Relaxed crystal structures

CsTe3I (P4/nmm), relaxed in r2SCAN:
{"group": "P4/nmm", "origin": 2, "cell": {"a": 6.092, "c": 12.703}, "sites": [["Cs", "2a", 0.75, 0.25, 0], ["Te", "2c", 0.25, 0.25, 0.3501], ["Te", "4f", 0.75, 0.25, 0.3953], ["I", "2c", 0.25, 0.25, 0.8399]]}

CsTe3I (P2), relaxed in r2SCAN:
{"group": "P2", "cell": {"a": 8.516, "b": 5.018, "c": 5.628, "beta": 90.36}, "sites": [["Te", "1a", 0, 0.264, 0], ["Te", "2e", 0.1209, 0.9175, 0.335], ["I", "1c", 0.5, 0.8711, 0], ["Cs", "1d", 0.5, 0.3741, 0.5]]}

CsTe3I (C2/m), relaxed in r2SCAN:
{"group": "C2/m", "cell": {"a": 11.214, "b": 10.013, "c": 8.625, "beta": 88.81}, "sites": [["Cs", "2c", 0, 0, 0.5], ["Cs", "2d", 0, 0.5, 0.5], ["I", "4f", 0.25, 0.25, 0.5], ["Te", "4i", 0.2294, 0, -0.0265], ["Te", "8j", 0.0852, 0.2094, 0.8808]]}

CsTe3I (C2), relaxed in r2SCAN:
{"group": "C2", "cell": {"a": 235.038, "b": 4.662, "c": 6.045, "beta": 91.69}, "sites": [["I", "4c", 0.0072, 0.8505, 0.2582], ["I", "4c", 0.0215, 0.8505, 0.7746], ["I", "4c", 0.0358, 0.8504, 0.291], ["I", "4c", 0.0501, 0.8503, 0.8075], ["I", "4c", 0.0644, 0.8502, 0.3239], ["I", "4c", 0.0787, 0.85, 0.8403], ["I", "4c", 0.093, 0.8505, 0.3568], ["I", "4c", 0.1073, 0.846, 0.8765], ["Cs", "4c", 0.0072, 0.3505, 0.7582], ["Cs", "4c", 0.0215, 0.3504, 0.2746], ["Cs", "4c", 0.0358, 0.3504, 0.791], ["Cs", "4c", 0.0501, 0.3503, 0.3075], ["Cs", "4c", 0.0644, 0.3502, 0.8239], ["Cs", "4c", 0.0787, 0.3501, 0.3403], ["Cs", "4c", 0.0931, 0.35, 0.8568], ["Cs", "4c", 0.1072, 0.3494, 0.3731], ["Te", "4c", 0.1251, 0.2521, 0.9152], ["Te", "4c", 0.1295, 0.8769, 0.248], ["Te", "4c", 0.1212, 0.891, 0.5737], ["Te", "4c", 0.1419, 0.7474, 0.9224], ["Te", "4c", 0.1461, 0.3743, 0.2597], ["Te", "4c", 0.1377, 0.3747, 0.5862], ["Te", "4c", 0.1585, 0.247, 0.9339], ["Te", "4c", 0.1628, 0.8743, 0.2707], ["Te", "4c", 0.1543, 0.8743, 0.5972], ["Te", "4c", 0.1752, 0.7471, 0.9459], ["Te", "4c", 0.1794, 0.3745, 0.2827], ["Te", "4c", 0.171, 0.3744, 0.6091], ["Te", "4c", 0.1918, 0.247, 0.9579], ["Te", "4c", 0.196, 0.8744, 0.2946], ["Te", "4c", 0.1876, 0.8744, 0.6211], ["Te", "4c", 0.2084, 0.747, 0.9699], ["Te", "4c", 0.2127, 0.3744, 0.3067], ["Te", "4c", 0.2042, 0.3744, 0.6331], ["Te", "4c", 0.2251, 0.247, 0.9819], ["Te", "4c", 0.2293, 0.8744, 0.3187], ["Te", "4c", 0.2208, 0.8744, 0.6452], ["Te", "4c", 0.2417, 0.747, 0.994], ["Te", "4c", 0.2459, 0.3744, 0.3307], ["Te", "4c", 0.2375, 0.3744, 0.6572]]}

CsTe3I (C2), relaxed in r2SCAN:
{"group": "C2", "cell": {"a": 242.996, "b": 4.832, "c": 5.929, "beta": 91.92}, "sites": [["I", "4c", 0.0071, 0.85, 0.2597], ["I", "4c", 0.0226, 0.35, 0.781], ["I", "4c", 0.0368, 0.35, 0.3004], ["I", "4c", 0.0523, 0.8499, 0.8217], ["I", "4c", 0.0665, 0.85, 0.3412], ["I", "4c", 0.082, 0.3498, 0.8625], ["I", "4c", 0.0962, 0.3498, 0.382], ["I", "4c", 0.1117, 0.8543, 0.9074], ["Cs", "4c", 0.0067, 0.35, 0.7592], ["Cs", "4c", 0.023, 0.8499, 0.2815], ["Cs", "4c", 0.0364, 0.85, 0.7999], ["Cs", "4c", 0.0527, 0.3499, 0.3223], ["Cs", "4c", 0.0661, 0.35, 0.8407], ["Cs", "4c", 0.0824, 0.8498, 0.3631], ["Cs", "4c", 0.0958, 0.85, 0.8814], ["Cs", "4c", 0.1121, 0.3573, 0.4039], ["Te", "4c", 0.1292, 0.245, 0.9619], ["Te", "4c", 0.1335, 0.8786, 0.2942], ["Te", "4c", 0.1253, 0.8944, 0.6194], ["Te", "4c", 0.1455, 0.7425, 0.9632], ["Te", "4c", 0.1495, 0.3762, 0.2994], ["Te", "4c", 0.1414, 0.3767, 0.6279], ["Te", "4c", 0.1615, 0.2424, 0.9686], ["Te", "4c", 0.1656, 0.8764, 0.3043], ["Te", "4c", 0.1575, 0.8763, 0.6329], ["Te", "4c", 0.1776, 0.7424, 0.9742], ["Te", "4c", 0.1817, 0.3764, 0.31], ["Te", "4c", 0.1735, 0.3764, 0.6385], ["Te", "4c", 0.1937, 0.2424, 0.9799], ["Te", "4c", 0.1978, 0.8764, 0.3157], ["Te", "4c", 0.1896, 0.8764, 0.6442], ["Te", "4c", 0.2098, 0.7424, 0.9857], ["Te", "4c", 0.2139, 0.3765, 0.3214], ["Te", "4c", 0.2057, 0.3764, 0.65], ["Te", "4c", 0.2259, 0.2424, 0.9914], ["Te", "4c", 0.23, 0.8765, 0.3271], ["Te", "4c", 0.2218, 0.8765, 0.6557], ["Te", "4c", 0.242, 0.7425, 0.9971], ["Te", "4c", 0.2461, 0.3765, 0.3328], ["Te", "4c", 0.2379, 0.3765, 0.6614]]}

CsTe3I (P2/c), relaxed in r2SCAN:
{"group": "P2/c", "cell": {"a": 5.631, "b": 5.011, "c": 17.052, "beta": 89.92}, "sites": [["I", "2a", 0, 0, 0], ["Cs", "2b", 0.5, 0.5, 0], ["Te", "2e", 0, 0.3909, 0.25], ["Te", "4g", 0.3341, 0.0443, 0.1895]]}

CsTe3I (P21), relaxed in r2SCAN:
{"group": "P2_1", "cell": {"a": 125, "b": 5.104, "c": 5.78, "beta": 92.76}, "sites": [["I", "2a", 0.0156, 0.3572, 0.2662], ["I", "2a", 0.0468, 0.8573, 0.7987], ["I", "2a", 0.078, 0.3575, 0.3312], ["I", "2a", 0.1092, 0.8577, 0.8638], ["I", "2a", 0.1404, 0.3579, 0.3964], ["I", "2a", 0.1715, 0.8581, 0.929], ["I", "2a", 0.2029, 0.358, 0.4618], ["I", "2a", 0.2337, 0.86, 0.9988], ["Cs", "2a", 0.0156, 0.8572, 0.7662], ["Cs", "2a", 0.0468, 0.3573, 0.2987], ["Cs", "2a", 0.078, 0.8575, 0.8312], ["Cs", "2a", 0.1092, 0.3577, 0.3638], ["Cs", "2a", 0.1404, 0.8579, 0.8964], ["Cs", "2a", 0.1716, 0.3581, 0.4291], ["Cs", "2a", 0.2027, 0.8582, 0.9616], ["Cs", "2a", 0.234, 0.3629, 0.4947], ["Te", "2a", 0.2673, 0.2416, 0.0318], ["Te", "2a", 0.2756, 0.8866, 0.3642], ["Te", "2a", 0.2596, 0.9053, 0.6877], ["Te", "2a", 0.2986, 0.7408, 0.0259], ["Te", "2a", 0.3065, 0.3841, 0.3611], ["Te", "2a", 0.2907, 0.3844, 0.6913], ["Te", "2a", 0.3296, 0.2412, 0.0217], ["Te", "2a", 0.3375, 0.8844, 0.3565], ["Te", "2a", 0.3217, 0.8844, 0.687], ["Te", "2a", 0.3606, 0.7413, 0.0178], ["Te", "2a", 0.3685, 0.3845, 0.3526], ["Te", "2a", 0.3526, 0.3844, 0.6831], ["Te", "2a", 0.3916, 0.2412, 0.0139], ["Te", "2a", 0.3995, 0.8844, 0.3486], ["Te", "2a", 0.3836, 0.8844, 0.6791], ["Te", "2a", 0.4225, 0.7411, 0.0099], ["Te", "2a", 0.4305, 0.3843, 0.3446], ["Te", "2a", 0.4146, 0.3843, 0.6752], ["Te", "2a", 0.4535, 0.241, 0.006], ["Te", "2a", 0.4614, 0.8842, 0.3407], ["Te", "2a", 0.4456, 0.8842, 0.6712], ["Te", "2a", 0.4845, 0.741, 0.002], ["Te", "2a", 0.4924, 0.3842, 0.3367], ["Te", "2a", 0.4766, 0.3842, 0.6673]]}

CsTe3I (P-1), relaxed in r2SCAN:
{"group": "P-1", "cell": {"a": 133.353, "b": 5.139, "c": 5.664, "alpha": 89.84, "beta": 93.25, "gamma": 91.07}, "sites": [["I", "2i", 0.0147, 0.2563, 0.2697], ["I", "2i", 0.044, 0.7689, 0.809], ["I", "2i", 0.0733, 0.2816, 0.3483], ["I", "2i", 0.1026, 0.7944, 0.8876], ["I", "2i", 0.132, 0.3073, 0.427], ["I", "2i", 0.1612, 0.8203, 0.9661], ["I", "2i", 0.1908, 0.3337, 0.5058], ["I", "2i", 0.2194, 0.8456, 1.0502], ["Cs", "2i", 0.0147, 0.7563, 0.7697], ["Cs", "2i", 0.044, 0.2689, 0.309], ["Cs", "2i", 0.0733, 0.7816, 0.8483], ["Cs", "2i", 0.1027, 0.2944, 0.3877], ["Cs", "2i", 0.1319, 0.8073, 0.9269], ["Cs", "2i", 0.1614, 0.3204, 0.4664], ["Cs", "2i", 0.1904, 0.8333, 1.0052], ["Cs", "2i", 0.2203, 0.3435, 0.5459], ["Te", "2i", 0.2511, 0.4619, 0.1278], ["Te", "2i", 0.2592, 0.7977, 0.4698], ["Te", "2i", 0.2439, 0.8019, 0.7819], ["Te", "2i", 0.2771, 0.9643, -0.0367], ["Te", "2i", 0.2847, 0.3078, 0.3056], ["Te", "2i", 0.2922, -0.0269, 0.6501], ["Te", "2i", 0.3102, -0.1774, 0.147], ["Te", "2i", 0.3178, 0.487, 0.4912], ["Te", "2i", 0.3254, 0.829, 0.8341], ["Te", "2i", 0.3585, 1.006, 0.0175], ["Te", "2i", 0.3433, -0.0004, 0.3303], ["Te", "2i", 0.3509, 0.3416, 0.6732], ["Te", "2i", 0.3841, 0.5207, -0.1415], ["Te", "2i", 0.3917, 0.8628, 0.2014], ["Te", "2i", 0.3765, 0.8563, 0.5142], ["Te", "2i", 0.4172, 1.3758, 0.0403], ["Te", "2i", 0.4247, 0.0402, 0.3846], ["Te", "2i", 0.4096, 0.0337, 0.6974], ["Te", "2i", 0.4427, -0.1093, -0.1187], ["Te", "2i", 0.4503, 0.5551, 0.2256], ["Te", "2i", 0.4579, 0.8972, 0.5685], ["Te", "2i", 0.4758, 1.0682, 0.0645], ["Te", "2i", 0.4834, 0.4103, 0.4074], ["Te", "2i", 0.491, 0.0747, 0.7516]]}

CsTe3I (P21), relaxed in r2SCAN:
{"group": "P2_1", "cell": {"a": 5.748, "b": 5.094, "c": 31.864, "beta": 94.12}, "sites": [["Cs", "2a", 0.1768, 0, 0.3156], ["Cs", "2a", 0.2743, 0.9955, 0.5608], ["Te", "2a", 0.0603, 0.0233, 0.8478], ["Te", "2a", 0.143, 0.5205, 0.9699], ["Te", "2a", 0.2282, 0.021, 0.0926], ["Te", "2a", 0.3045, 0.5415, 0.2151], ["Te", "2a", 0.371, 0.3798, 0.8152], ["Te", "2a", 0.4578, 0.8789, 0.9388], ["I", "2a", 0.2252, 0.9953, 0.4379], ["I", "2a", 0.3181, 0.9974, 0.6825]]}
